Relaxed structures: amorphous SiO2/HfO2 with an oxide layer of 75% Ho and 25% Sc

Each slab has the added oxide between SiO2 below and HfO2 above. Learned potentials melted, quenched and relaxed it. DFT then relaxed only its middle, for up to 12 steps.

A slab (Hf24Ho6O108Sc2Si24), relaxed in r2SCAN:
164
Lattice="10.5 0 0 0 10.5 0 0 0 30" pbc="T T F"
O 4.485 0.013 5.2
O 4.401 7.62 5.263
O 4.502 2.638 5.747
O 2.312 8.982 5.84
Si 3.951 9.093 5.799
O 3.802 5.15 5.942
Si 5.057 1.201 6.197
O 6.688 1.162 6.362
Si 4.222 6.594 6.543
O 2.048 3.235 6.574
Si 3.596 3.694 6.591
O 0.42 6.954 6.977
Si 1.615 8.083 7.049
O 8.996 0.065 7.249
O 10.227 4.294 7.2
O 5.656 6.439 7.286
O 4.698 9.013 7.263
O 8.428 6.353 7.475
O 2.917 7.122 7.458
Si 7.608 0.792 7.678
O 4.47 0.941 7.714
Si 0.862 3.185 7.675
Si 9.959 5.845 7.716
O 0.477 1.61 7.858
O 0.916 9.347 7.85
Si 10.395 0.1 8.111
O 4.059 3.789 8.138
Si 6.963 6.134 8.178
Si 5.059 10.08 8.411
O 8.03 2.126 8.55
O 6.933 4.547 8.469
O 6.671 10.283 8.577
O 1.39 3.783 9.101
Si 7.203 3.239 9.339
O 10.059 5.705 9.307
Si 4.308 3.197 9.609
O 10.013 0.104 9.69
O 6.984 6.972 9.662
O 5.802 2.551 9.751
O 4.406 9.85 9.863
O 3.418 1.941 10.085
Si 0.656 4.816 10.117
O 1.736 5.89 10.525
O 4.259 4.48 10.574
O 9.07 8.435 10.616
O 7.939 3.494 10.724
Si 3.67 0.535 10.84
Si 7.978 7.32 11.032
Si 9.4 9.994 11.071
O 2.238 10.421 11.138
O 10.404 4.107 11.373
O 8.532 5.913 11.59
O 8.181 0.345 11.692
Ho 5.033 8.098 11.665
Si 8.839 4.351 11.793
O 3.045 7.611 11.78
Si 2.076 6.402 12.017
O 4.677 0.547 12.103
Si 4.321 4.745 12.174
O 7.175 7.998 12.268
O 0.004 9.926 12.299
Si 1.439 0.193 12.546
O 5.275 5.995 12.496
Ho 6.928 1.835 12.675
O 2.789 5.035 12.686
O 1.304 1.756 12.81
O 4.889 3.35 12.828
O 0.744 6.673 12.854
O 8.32 3.646 13.119
O 4.808 8.51 13.702
O 2.336 9.963 13.712
O 6.496 0.258 14.08
Hf 4.458 10.376 14.167
Ho 1.089 3.192 14.347
Si 0.371 6.437 14.441
Ho 8.103 9.214 14.412
Si 4.926 3.289 14.526
O 10.162 4.981 14.533
O 6.475 2.982 14.728
Ho 5.53 6.637 14.726
O 10.061 7.793 14.847
O 3.949 2.024 14.886
O 9.67 2.344 15.006
O 4.283 4.712 14.959
Sc 8.326 3.903 15.299
O 1.795 6.423 15.261
O 1.312 1.058 15.645
Ho 1.248 9.204 15.587
O 7.146 5.543 15.744
O 6.678 8.341 15.689
O 9.614 10.254 15.715
Si 10.227 1.225 16.043
O 3.942 10.019 16.071
O 1.673 3.527 16.524
O 4.32 6.988 16.543
Hf 3 5.387 16.669
Hf 3.141 1.79 16.919
O 9.206 4.636 17.201
Hf 5.28 8.829 17.161
O 7.227 2.563 17.437
O 4.028 3.716 17.358
O 9.982 1.81 17.522
Hf 7.663 5.887 17.622
O 1.49 8.63 17.625
O 1.468 5.693 17.916
O 9.008 7.516 17.971
O 1.995 0.823 18.121
O 4.671 1.288 18.094
O 6.754 10.06 18.188
Hf 0.264 3.914 18.326
O 6.359 7.429 18.392
Hf 5.584 3.134 18.551
Hf 0.391 7.242 18.644
Hf 8.297 1.562 18.773
O 6.576 4.869 18.841
O 4.186 8.946 18.874
Hf 7.884 8.708 19.237
Hf 2.22 9.885 19.364
O 9.428 2.905 19.697
O 10.198 5.629 19.719
O 3.694 5.655 19.773
O 8.953 10.312 19.781
Sc 5.471 0.108 19.86
O 6.62 1.927 19.941
O 1.457 3.548 19.94
Hf 4.881 7.179 20.119
O 0.842 8.488 20.135
O 4.339 3.058 20.288
O 3.627 0.241 20.648
O 1.05 0.687 20.606
O 6.414 8.744 20.648
O 8.903 7.762 20.828
Hf 2.9 4.415 21.138
O 3.499 7.971 21.25
Hf 0.155 2.521 21.354
O 5.95 6.406 21.688
Hf 10.102 9.577 21.652
Hf 10.196 6.094 21.754
O 6.239 0.48 21.886
Hf 5.442 2.542 21.867
O 1.695 5.851 22.03
Hf 2.598 0.76 22.265
O 9.788 4.184 22.312
Hf 7.46 7.803 22.347
O 9.747 1.016 22.408
O 1.846 2.688 22.438
O 4.48 4.312 22.54
O 7.268 2.891 22.603
O 1.313 9.815 22.569
O 0.226 7.726 22.817
Hf 2.317 7.884 22.821
O 8.403 9.482 22.964
O 4.314 1.502 23.089
O 8.524 6.225 23.053
Hf 8.036 1.141 23.523
O 3.434 9.616 23.521
Hf 5.354 10.067 23.503
Hf 5.122 6.025 23.563
Hf 8.16 4.268 23.738
O 5.92 8.095 23.673
O 3.368 6.756 24.065
O 6.506 5.026 24.537
O 8.759 2.612 24.642
O 6.594 0.448 24.693

A slab (Hf24Ho6O108Sc2Si24), relaxed in r2SCAN:
164
Lattice="10.5 0 0 0 10.5 0 0 0 29" pbc="T T F"
O 0.985 2.749 5.176
O 1.237 5.369 5.302
O 4.037 5.784 5.373
O 2.121 0.061 5.55
O 2.299 7.861 5.527
O 10.129 0.573 5.55
O 9.185 4.072 5.758
Si 1.067 1.28 5.885
O 7.373 2.01 5.938
Si 0.334 4.105 5.873
O 6.572 4.59 5.861
Si 2.515 6.272 5.85
O 6.233 7.219 5.921
O 8.583 8.67 5.855
Si 5.492 5.781 6.187
Si 7.741 3.559 6.389
Si 1.964 9.177 6.425
O 6.373 9.893 6.394
Si 9.562 9.841 6.463
Si 7.108 8.425 6.554
Si 7.122 0.737 6.953
O 0.416 9.106 6.975
O 8.574 0.166 7.48
O 1.441 1.63 7.454
O 0.587 4.054 7.473
O 2.531 6.176 7.468
O 5.068 5.57 7.748
O 2.905 9.26 7.751
O 7.752 3.458 8.045
O 3.155 3.699 8.018
O 7.347 8.009 8.113
O 6.284 1.317 8.209
Si 1.657 3.068 8.19
Si 3.575 5.255 8.302
Si 6.736 2.652 9.057
O 9.621 6.672 9.121
Si 2.598 8.89 9.319
Si 8.119 7.325 9.354
O 1.465 7.753 9.393
O 5.404 3.448 9.546
O 1.305 2.787 9.74
O 3.673 5.701 9.843
O 3.976 8.275 9.924
O 7.177 6.323 10.094
Si 0.409 6.742 10.079
O 1.092 5.269 10.274
O 8.533 8.612 10.276
O 7.502 2.221 10.457
O 2.204 10.009 10.464
Si 3.995 6.949 10.825
Si 1.546 3.861 10.912
O 6.311 9.872 10.946
O 4.556 1.545 10.963
Si 4.672 3.187 10.995
O 3.109 3.714 11.38
Si 7.792 9.319 11.499
O 0.225 7.311 11.618
Si 5.285 0.328 11.722
O 8.96 4.917 11.745
O 8.638 0.188 11.766
O 5.223 6.77 11.797
Si 7.777 1.525 11.88
O 2.789 6.84 12.02
Si 2.475 10.221 12.064
O 5.496 3.858 12.155
Ho 7.374 6.325 12.214
O 0.701 3.558 12.286
O 4.085 9.987 12.396
O 1.953 1.096 12.651
Si 9.625 3.874 12.659
Si 1.412 7.43 12.72
O 6.37 1.137 12.757
O 8.756 2.427 12.842
O 7.67 8.409 12.8
O 1.75 9.036 13.041
Ho 4.414 5.393 13.322
O 6.378 5.529 13.976
O 1.107 6.64 14.076
Sc 2.374 2.364 14.152
O 9.582 4.106 14.259
O 3.803 3.719 14.595
O 3.551 0.936 14.936
O 8.167 0.323 15.046
Hf 9.145 2.046 15.031
O 0.608 1.584 15.096
Ho 5.828 0.902 15.179
O 8.663 6.618 15.166
Sc 10.399 5.61 15.344
O 4.121 6.41 15.418
Ho 1.739 10.162 15.409
O 7.251 2.76 15.678
O 5.828 9.237 15.659
O 1.501 3.98 15.812
Ho 7.175 5.124 15.757
Ho 8.227 8.713 15.871
Hf 3.511 4.662 16.311
O 0.016 8.88 16.252
Hf 4.74 7.976 16.645
O 9.44 3.552 16.706
O 2.719 8.873 17.003
O 1.971 0.962 17.211
O 5.358 4.497 17.246
O 6.38 6.861 17.165
Hf 0.876 2.716 17.329
O 10.062 6.314 17.295
O 6.178 1.146 17.374
O 9.525 1.287 17.403
O 2.374 6.169 17.379
Hf 1.019 7.753 17.62
Hf 7.786 2.413 17.685
O 2.826 3.537 17.976
O 8.038 9.438 18.121
O 4.933 8.885 18.475
O 7.683 4.182 18.601
Hf 6.091 5.627 18.797
Hf 2.465 0.037 18.87
O 0.501 3.979 18.922
Hf 9.464 5.334 18.921
Hf 6.047 10.393 18.924
Hf 9.56 10.431 18.928
O 0.764 9.216 18.968
Hf 2.321 5.093 19.082
O 4.258 0.894 19.419
O 0.857 1.23 19.441
O 7.838 1.224 19.446
O 4.227 6.095 19.415
O 0.781 6.517 19.472
O 7.856 6.527 19.482
O 2.531 5.244 21.087
O 6.04 5.249 21.083
O 9.538 5.249 21.089
O 2.533 10.492 21.085
O 6.042 10.496 21.083
O 9.543 10.495 21.079
O 2.536 2.517 21.285
O 6.039 2.52 21.275
O 9.537 2.523 21.277
O 2.546 7.769 21.282
O 6.045 7.772 21.273
O 9.548 7.77 21.282
Hf 0.785 1.402 21.568
Hf 4.288 1.405 21.57
Hf 7.79 1.405 21.564
Hf 0.795 6.653 21.575
Hf 4.295 6.656 21.569
Hf 7.795 6.656 21.569
Hf 2.537 3.988 22.67
Hf 6.04 3.99 22.664
Hf 9.537 3.989 22.67
Hf 2.546 9.238 22.671
Hf 6.048 9.238 22.665
Hf 9.548 9.241 22.666
O 0.789 0.027 23.04
O 4.291 0.029 23.038
O 7.799 0.029 23.034
O 0.789 5.277 23.047
O 4.287 5.28 23.036
O 7.786 5.281 23.042
O 0.783 2.836 23.097
O 4.291 2.84 23.095
O 7.787 2.839 23.093
O 0.799 8.085 23.102
O 4.301 8.088 23.097
O 7.794 8.089 23.095

A slab (Hf24Ho6O108Sc2Si24), relaxed in r2SCAN:
164
Lattice="10.5 0 0 0 10.5 0 0 0 29" pbc="T T F"
O 5.09 1.649 5.276
O 2.459 2.173 5.291
O 3.092 10.142 5.258
O 7.808 2.2 5.54
O 2.63 7.328 5.565
Si 3.602 1.123 5.761
O 6.095 4.151 5.802
O 10.441 2.784 5.855
O 2.141 4.635 5.949
O 9.418 0.23 6.019
Si 6.279 2.517 5.992
O 0.182 6.115 6.011
Si 3.26 8.761 6.108
Si 1.507 3.139 6.188
Si 9.194 1.832 6.317
Si 1.749 6.162 6.341
O 4.846 8.746 6.332
O 8.343 5.433 6.448
O 9.32 8.074 6.575
O 6.265 6.781 6.748
Si 6.777 5.261 6.792
Si 9.443 6.507 6.947
O 7.219 9.412 6.87
Si 8.832 9.543 6.971
Si 6.088 8.315 7.238
O 3.617 1.126 7.392
O 6.202 2.205 7.591
O 2.619 8.9 7.586
O 1.699 2.822 7.783
O 8.988 1.961 7.942
O 1.749 6.509 7.949
O 6.53 4.688 8.292
Si 3.077 2.262 8.419
O 4.138 3.494 8.519
O 9.324 9.931 8.47
O 9.465 6.393 8.578
Si 5.746 3.326 8.669
Si 2.61 7.685 8.661
O 5.972 8.357 8.871
O 3.969 6.852 8.974
Si 9.039 0.859 9.142
Si 5.046 7.668 9.914
O 10.319 1.315 9.999
O 2.831 1.704 9.954
O 1.873 8.314 9.951
O 6.355 2.973 10.142
Si 9.382 5.889 10.124
O 7.799 0.614 10.195
O 8.32 4.683 10.152
O 0.281 5.549 10.801
O 4.274 8.778 10.82
O 5.947 6.858 10.981
O 8.668 7.057 11.044
Si 7.533 3.65 11.107
Si 2.693 8.784 11.261
Si 2.467 1.416 11.52
Si 10.027 1.668 11.552
O 8.846 2.773 11.667
Si 7.824 0.079 11.764
Si 7.339 7.441 11.838
O 7.282 9.059 11.81
O 2.347 10.268 11.781
O 1.034 2.076 12.031
O 9.4 0.296 12.21
O 6.784 4.268 12.369
O 2.59 7.611 12.351
O 3.563 1.814 12.635
Ho 1.377 5.817 12.576
O 6.928 0.926 12.809
Ho 4.644 6.588 12.937
O 3.304 4.852 12.968
O 6.935 6.826 13.255
Sc 4.151 3.244 13.966
O 0.446 6.526 14.311
Si 7.181 1.413 14.382
O 1.107 0.093 14.468
Ho 3.174 0.174 14.453
Ho 6.987 4.832 14.45
O 4.281 8.004 14.514
O 8.691 2.018 14.613
O 6.12 2.677 14.58
O 4.996 5.596 14.961
O 7.01 0.136 15.361
O 3.355 2.166 15.391
Hf 10.356 1.22 15.561
O 0.768 3 15.647
O 8.398 5.62 15.711
Si 4.17 6.891 15.687
Ho 0.815 8.303 15.651
Ho 0.018 5.049 15.889
O 2.622 6.415 15.972
O 9.617 9.702 15.951
O 2.774 9.507 16.15
O 10.01 7.1 17.142
Hf 7.992 9.935 17.07
Sc 2.42 2.774 17.204
O 4.656 7.171 17.211
O 9.132 1.359 17.342
O 1.133 0.972 17.416
O 9.242 4.253 17.646
O 6.704 4.482 17.624
O 1.328 4.653 17.634
O 7.203 8.061 17.571
Hf 8.113 6.171 17.681
O 6.711 1.004 17.789
O 1.711 8.059 17.92
O 3.784 4.261 17.952
Hf 2.574 10.037 18.015
Hf 7.81 2.763 18.112
Hf 2.731 6.143 18.08
O 3.657 1.343 18.224
O 9.382 9.633 18.75
Hf 5.579 7.929 19.039
O 4.235 9.462 18.951
Hf 10.386 0.998 19.115
Hf 5.322 4.647 19.14
Hf 0.01 7.91 19.07
Hf 5.334 0.769 19.188
Hf 0.02 4.419 19.215
O 9.302 6.235 19.363
O 1.217 2.697 19.524
O 6.687 6.216 19.517
O 4.156 6.352 19.498
O 9.106 2.638 19.602
O 6.253 2.754 19.589
O 1.338 6.162 19.645
O 1.274 9.891 19.635
O 6.584 9.663 19.676
O 0.141 0.973 21.267
O 5.39 0.968 21.279
O 0.136 4.468 21.268
O 5.386 4.463 21.281
O 0.138 7.97 21.269
O 5.387 7.959 21.281
O 2.67 0.967 21.463
O 7.918 0.966 21.473
O 2.666 4.472 21.465
O 7.913 4.463 21.481
O 2.668 7.97 21.465
O 7.916 7.965 21.476
Hf 1.552 2.719 21.747
Hf 1.551 6.22 21.749
Hf 1.553 9.72 21.749
Hf 6.802 2.713 21.768
Hf 6.801 6.214 21.767
Hf 6.805 9.715 21.763
Hf 4.136 0.966 22.86
Hf 9.394 0.966 22.858
Hf 4.135 4.467 22.862
Hf 9.393 4.464 22.86
Hf 4.135 7.966 22.862
Hf 9.392 7.966 22.859
O 0.189 2.719 23.225
O 5.431 2.713 23.24
O 0.188 6.217 23.226
O 5.432 6.211 23.24
O 0.187 9.721 23.224
O 5.431 9.716 23.23
O 2.989 2.718 23.276
O 8.246 2.713 23.293
O 2.989 6.22 23.281
O 8.247 6.217 23.289
O 2.988 9.718 23.284
O 8.245 9.717 23.289

A slab (Hf24Ho6O108Sc2Si24), relaxed in r2SCAN:
164
Lattice="10.5 0 0 0 10.5 0 0 0 29" pbc="T T F"
O 4.387 8.602 5.173
O 2.157 7.042 5.313
O 7.006 9.18 5.338
O 1.742 9.541 5.391
O 4.971 0.527 5.583
O 9.665 8.575 5.601
Si 2.89 8.423 5.749
Si 5.517 9.542 5.89
O 5.868 2.868 6.028
O 10.315 5.756 5.993
O 10.125 0.453 6.121
O 2.182 4.626 6.053
O 7.888 6.806 6.097
O 8.047 4.34 6.197
Si 8.16 8.385 6.172
Si 0.329 9.527 6.211
O 3.144 2.26 6.336
Si 1.388 6 6.29
Si 4.702 1.822 6.495
O 0.4 2.81 6.511
Si 8.85 5.644 6.662
Si 1.938 3.24 6.816
Si 7.188 3.207 6.919
Si 9.874 1.693 7.093
O 8.286 2.009 7.075
O 3.113 8.473 7.366
O 5.635 9.435 7.503
O 0.643 9.047 7.749
O 1.496 6.551 7.822
O 8.072 8.752 7.766
O 4.987 1.571 8.087
O 8.966 5.626 8.285
Si 1.843 8.073 8.29
O 1.97 3.516 8.4
O 6.578 3.609 8.389
O 10.328 1.296 8.577
Si 6.776 9.222 8.63
Si 5.37 2.843 9.079
O 4.237 3.943 9.371
O 6.329 7.869 9.451
O 8.769 3.08 9.682
Si 8.82 4.757 9.685
O 6.893 10.438 9.704
Si 2.788 3.378 9.814
O 2.12 8.284 9.838
Si 9.761 1.76 10.022
O 3.096 1.895 10.447
O 7.567 5.546 10.387
O 5.922 2.327 10.47
O 9.435 0.247 10.617
O 10.126 5.023 10.61
Si 7.223 7.125 10.569
O 8.595 8.024 10.572
Si 6.342 0.866 10.941
O 2.097 4.265 10.982
O 0.285 2.444 11.065
Si 9.364 9.255 11.281
Si 1.921 8.707 11.395
Si 0.56 4.014 11.467
O 4.989 0.239 11.566
Si 3.488 0.944 11.744
O 0.319 8.774 11.686
O 2.458 10.207 11.691
O 7.528 1.275 11.98
O 6.378 7.216 11.973
O 2.576 7.638 12.361
O 8.422 9.434 12.642
O 5.074 4.834 12.86
O 0.318 4.215 13.035
O 3.496 1.745 13.15
Si 8.317 0.521 13.18
Si 5.787 6.212 13.152
O 9.732 0.932 13.743
O 7.236 6.079 14.012
O 4.98 7.216 14.148
Ho 4.096 3.54 14.205
O 7.13 0.325 14.265
Ho 7.066 8.449 14.345
Ho 2.67 7.252 14.364
O 0.528 6.701 14.676
O 2.485 4.809 14.873
Hf 0.489 4.857 14.865
O 2.186 9.256 15.229
Ho 0.128 10.482 15.481
O 8.76 9.088 15.606
O 5.694 4.065 15.718
Hf 7.345 5.154 15.774
O 5.677 9.347 15.838
Sc 3.47 0.123 15.905
O 9.144 4.311 15.852
O 5.207 1.526 16.086
Hf 6.977 0.412 16.252
O 8.925 1.343 16.444
O 1.976 1.378 16.363
O 7.191 6.84 16.818
Ho 9.061 7.995 17.536
Hf 5.404 3.019 17.567
O 0.424 6.645 17.613
O 3.595 6.871 17.602
O 0.364 9.408 17.628
Hf 8.98 2.867 17.745
O 3.679 4.123 17.659
O 7.291 4.139 17.709
Ho 5.438 8.148 17.716
O 3.513 9.505 17.681
O 0.333 3.706 17.804
O 7.343 9.503 17.804
Sc 2.196 2.702 18.028
O 6.899 1.619 18.116
Hf 1.954 7.895 18.087
O 4.119 1.73 18.497
O 9.242 1.289 19.13
Hf 0.264 5.285 19.215
Hf 3.752 5.409 19.221
O 8.906 6.432 19.194
O 1.779 1.2 19.318
O 5.6 6.527 19.277
Hf 0.23 10.476 19.345
Hf 3.584 0.097 19.359
Hf 7.456 0.132 19.39
Hf 7.24 5.357 19.376
O 1.99 6.519 19.577
O 8.985 3.943 19.729
O 5.492 3.968 19.684
O 5.484 9.623 19.672
O 2.044 4.02 19.754
O 1.97 9.163 19.779
O 9.012 9.265 19.778
O 0.243 5.148 21.421
O 3.744 5.148 21.422
O 7.245 5.145 21.421
O 0.251 10.399 21.417
O 3.75 10.394 21.417
O 7.245 10.397 21.42
O 0.244 2.622 21.615
O 3.747 2.62 21.608
O 7.242 2.619 21.612
O 0.241 7.871 21.616
O 3.744 7.869 21.618
O 7.249 7.867 21.609
Hf 1.995 3.737 21.901
Hf 5.493 3.739 21.903
Hf 8.993 3.737 21.903
Hf 1.994 8.985 21.9
Hf 5.497 8.985 21.902
Hf 8.994 8.987 21.9
Hf 0.246 1.15 23.001
Hf 3.747 1.149 22.999
Hf 7.243 1.152 23.003
Hf 0.24 6.4 23.006
Hf 3.741 6.399 23.008
Hf 7.245 6.401 23.005
O 1.998 2.296 23.424
O 5.492 2.3 23.431
O 8.992 2.3 23.43
O 1.992 5.104 23.377
O 5.491 5.107 23.378
O 8.992 5.107 23.376
O 1.988 7.546 23.43
O 5.497 7.548 23.429
O 8.99 7.552 23.436
O 1.999 10.354 23.372
O 5.498 10.357 23.374
O 8.998 10.36 23.368

A slab (Hf24Ho6O108Sc2Si24), relaxed in r2SCAN:
164
Lattice="10.5 0 0 0 10.5 0 0 0 29" pbc="T T F"
O 2.104 0.169 5.344
O 1.002 2.716 5.282
O 2.278 7.878 5.303
O 9.487 4.816 5.399
O 1.642 5.239 5.41
O 3.65 2.209 5.547
O 10.461 9.365 5.606
Si 0.465 4.179 5.824
Si 2.14 1.703 5.896
Si 1.547 9.244 5.885
O 6.905 5.936 6.047
O 4.192 6.049 5.989
Si 2.596 6.413 6.008
O 9.032 7.354 5.989
O 7.857 9.764 5.952
O 5.622 3.816 6.146
O 6.033 1.217 6.318
Si 8.516 5.862 6.26
Si 9.152 8.893 6.418
Si 4.952 2.414 6.494
Si 5.515 5.344 6.661
Si 6.982 0.121 7.021
O 0.287 3.91 7.414
O 2.01 1.713 7.532
O 1.738 9.137 7.489
O 2.138 6.531 7.563
O 8.753 5.523 7.824
O 6.092 9.52 7.851
O 8.085 0.843 8.004
O 4.447 2.524 8.045
O 9.304 9.105 8.053
O 5.449 5.414 8.297
O 3.814 0.083 8.412
Si 2.284 7.912 8.386
Si 9.769 4.477 8.514
Si 3.244 1.565 8.575
O 3.886 8.082 8.634
Si 4.805 9.402 8.822
Si 8.733 10.241 9.114
O 8.675 3.558 9.318
O 3.117 4.841 9.49
Si 4.751 4.824 9.624
O 0.35 5.13 9.584
O 7.647 9.228 9.79
O 1.794 7.373 9.859
O 5.812 3.615 9.978
O 2.953 1.95 10.085
Si 1.785 5.662 10.138
O 9.45 0.428 10.36
Si 7.427 3.606 10.4
O 5.171 9.34 10.433
O 4.951 5.855 10.904
Si 6.71 9.076 11.046
O 7.549 5.085 11.134
O 7.593 2.363 11.366
Si 2.61 1.75 11.647
O 6.754 7.569 11.602
O 1.984 5.581 11.709
Si 6.373 6.023 11.689
O 1.12 2.374 11.854
O 2.585 0.188 12.057
Ho 3.246 8.628 12.171
O 7.192 10.057 12.205
Hf 8.723 1.016 12.284
O 3.517 2.547 12.764
O 5.973 5.638 13.22
O 4.647 9.643 13.243
O 10.149 10.18 13.187
O 9.57 2.642 13.325
Si 0.657 2.636 13.385
Ho 3.086 5.015 13.396
O 3.001 7.211 13.761
O 1.196 4.007 14.054
O 7.696 1.035 14.161
Sc 6.392 9.874 14.202
Ho 3.54 0.761 14.259
O 1.239 1.393 14.375
O 6.853 7.875 14.445
Si 0.58 10.35 14.477
Si 6.653 6.277 14.579
O 1.964 9.484 14.721
O 8.212 5.869 14.855
Ho 9.908 4.647 15.297
O 5.109 0.238 15.529
O 2.861 5.497 15.599
Ho 8.778 8.026 15.709
O 5.706 5.792 15.752
Hf 2.503 7.596 15.786
O 10.115 10.072 15.777
O 0.283 6.593 15.897
Hf 8.358 1.037 16.033
O 9.671 2.629 16.078
O 7.515 9.721 16.066
O 4.044 3.116 16.372
Si 3.133 4.37 16.71
O 4.197 7.857 16.835
O 1.69 4.024 17.445
Ho 5.572 9.691 17.354
O 6.933 1.35 17.515
O 1.452 8.198 17.48
O 9.654 4.707 17.61
O 6.893 7.765 17.597
O 1.409 1.088 17.742
Hf 5.581 6.259 17.681
O 9.433 8.129 17.78
O 9.413 0.878 17.891
Hf 0.001 2.685 17.947
O 6.554 4.438 17.85
O 3.777 5.238 18.008
Sc 5.336 2.58 18.072
Hf 0.116 6.481 18.072
Hf 0.281 9.795 18.195
O 4.315 0.628 18.362
Hf 2.69 1.108 19.318
Hf 7.931 4.55 19.297
Hf 7.963 8.086 19.349
Hf 7.938 0.992 19.365
O 9.073 2.842 19.375
O 3.819 2.896 19.399
Hf 2.519 4.411 19.448
O 9.052 6.31 19.467
O 1.308 6.046 19.626
O 9.205 9.73 19.642
O 6.629 9.787 19.58
O 6.444 6.294 19.712
O 6.582 2.679 19.797
O 1.259 2.826 19.755
O 1.454 9.974 19.771
O 2.481 1.037 21.44
O 7.728 1.033 21.428
O 2.484 4.534 21.447
O 7.731 4.54 21.431
O 2.481 8.029 21.44
O 7.729 8.031 21.435
O 5.201 1.025 21.629
O 10.456 1.035 21.63
O 5.206 4.528 21.637
O 10.458 4.532 21.634
O 5.205 8.026 21.635
O 10.456 8.033 21.628
Hf 1.074 2.783 21.929
Hf 6.317 2.777 21.912
Hf 1.075 6.283 21.925
Hf 6.323 6.278 21.923
Hf 1.072 9.782 21.92
Hf 6.319 9.778 21.918
Hf 3.737 1.024 23.025
Hf 8.984 1.032 23.014
Hf 3.74 4.525 23.03
Hf 8.984 4.532 23.017
Hf 3.737 8.024 23.026
Hf 8.987 8.032 23.017
O 2.445 2.777 23.404
O 4.888 2.772 23.448
O 7.692 2.784 23.38
O 10.132 2.781 23.45
O 2.445 6.284 23.402
O 7.694 6.283 23.396
O 10.134 6.284 23.444
O 2.445 9.781 23.392
O 7.693 9.788 23.386
O 10.134 9.782 23.443
O 4.888 6.274 23.453
O 4.888 9.774 23.45

A slab (Hf24Ho6O108Sc2Si24), relaxed in r2SCAN:
164
Lattice="10.5 0 0 0 10.5 0 0 0 29" pbc="T T F"
O 3.56 4.599 5.149
O 1.228 3.155 5.352
O 6.222 5.467 5.404
O 5.62 2.829 5.476
O 1.014 5.761 5.502
O 0.452 0.403 5.747
Si 5.069 4.354 5.796
Si 2.032 4.522 5.801
O 8.871 6.285 5.817
O 6.392 0.08 5.86
O 6.923 8.059 5.925
O 0.21 8.219 6.007
Si 7.275 6.494 6.159
Si 0.953 1.858 6.313
Si 10.4 6.647 6.304
Si 6.131 1.59 6.428
Si 7.186 9.444 6.739
Si 10.399 9.663 6.68
O 8.786 9.761 6.85
O 2.431 1.623 6.923
O 7.603 1.926 6.987
O 10.278 2.245 7.367
O 4.848 4.446 7.403
O 2.263 4.556 7.413
O 5.017 1.381 7.581
O 8.531 4.134 7.743
O 7.056 6.276 7.75
Si 8.781 2.547 7.875
O 0.083 6.417 7.914
Si 3.51 1.493 8.115
O 0.661 9.747 8.125
O 6.623 9.384 8.275
Si 3.548 4.322 8.372
Si 7.683 5.137 8.681
O 3.064 0.186 8.924
O 3.448 2.837 9.019
Si 1.51 10.411 9.312
O 8.767 2.071 9.417
Si 10.232 6.498 9.492
O 6.54 4.532 9.648
O 3.468 5.356 9.589
O 0.836 1.32 9.738
O 8.828 5.723 9.708
Si 6.213 9.237 9.833
O 9.951 8.032 9.924
O 5.634 0.17 10.297
O 5.044 8.168 10.255
O 0.974 5.886 10.368
Si 9.857 1.498 10.487
O 7.502 8.744 10.657
O 1.698 9.557 10.689
O 9.401 10.484 10.815
O 5.354 2.651 10.926
Si 2.506 5.607 10.879
Si 9.075 8.919 10.961
Si 6.36 3.896 11.141
Si 5.08 1.163 11.435
O 3.366 1.09 11.522
O 3.153 6.884 11.62
O 10.233 2.38 11.744
Si 4.403 7.887 11.725
O 7.762 3.545 11.837
Si 2.571 10.187 11.893
O 2.605 4.431 11.984
O 5.681 4.813 12.33
Ho 1.684 2.576 12.434
O 9.406 8.424 12.448
O 3.698 9.202 12.381
O 5.672 0.832 12.857
O 5.459 7.521 12.863
O 1.558 0.21 13.074
Sc 7.469 4.434 13.534
O 7.838 6.399 13.904
Ho 4.324 4.526 14.031
O 0.844 3.537 14.239
Hf 9.543 7.704 14.227
O 3.329 2.466 14.314
O 0.094 6.055 14.534
Hf 6.281 7.543 14.624
Si 1.495 10.255 14.691
Ho 5.224 1.088 14.844
O 6.066 3.481 14.799
O 0.536 8.981 14.859
Si 10.361 4.564 15.035
O 8.847 4.037 15.057
O 3.053 10.117 15.12
O 8.113 8.392 15.402
O 5.102 6.183 15.477
O 5.657 9.264 15.5
O 0.924 1.011 15.569
O 7.238 1.179 15.671
Hf 2.043 2.879 15.805
O 3.252 4.448 16.067
Ho 7.527 3.019 16.535
O 0.511 4.377 16.547
Ho 7.571 9.928 16.73
Sc 3.908 9.467 16.79
O 5.004 0.507 17.277
Hf 4.105 5.747 17.367
O 9.243 1.984 17.626
O 2.152 2.117 17.657
O 4.434 7.764 17.672
Ho 0.521 0.507 17.775
O 2.256 6.542 17.904
O 9.391 6.686 17.869
O 2.102 9.474 17.973
O 5.966 2.67 18.137
O 9.439 9.557 18.126
Hf 0.505 5.661 18.168
O 5.857 5.726 18.413
O 6.799 9.41 18.74
O 3.763 4.274 18.936
Hf 5.575 0.638 19.148
O 7.936 4.167 19.197
Hf 9.207 8.013 19.306
Hf 2.61 8.137 19.346
Hf 2.383 2.924 19.445
O 0.558 4.096 19.36
Hf 5.728 7.799 19.359
Hf 9.21 2.695 19.459
Hf 5.954 4.016 19.49
O 4.33 9.447 19.607
O 0.595 7.221 19.813
O 0.56 1.541 19.851
O 7.509 1.499 19.95
O 4.012 1.705 19.954
O 4.016 6.824 20.014
O 7.552 7.08 19.976
O 2.297 2.904 21.558
O 5.8 2.908 21.556
O 9.291 2.911 21.56
O 2.313 8.154 21.552
O 5.807 8.157 21.552
O 9.299 8.158 21.558
O 2.302 0.378 21.747
O 5.806 0.382 21.747
O 9.304 0.381 21.75
O 2.306 5.626 21.751
O 5.806 5.629 21.754
O 9.306 5.632 21.761
Hf 0.553 1.494 22.041
Hf 4.054 1.496 22.036
Hf 7.554 1.5 22.039
Hf 0.558 6.742 22.041
Hf 4.057 6.745 22.038
Hf 7.554 6.748 22.044
Hf 2.304 4.158 23.144
Hf 5.802 4.159 23.144
Hf 9.301 4.159 23.148
Hf 2.308 9.407 23.136
Hf 5.807 9.41 23.136
Hf 9.305 9.411 23.141
O 0.547 2.862 23.514
O 4.053 2.865 23.511
O 7.547 2.866 23.516
O 0.563 8.113 23.508
O 4.061 8.115 23.509
O 7.551 8.117 23.516
O 0.555 0.054 23.567
O 4.055 0.057 23.561
O 7.557 0.06 23.564
O 0.557 5.304 23.573
O 4.052 5.308 23.569
O 7.552 5.309 23.573
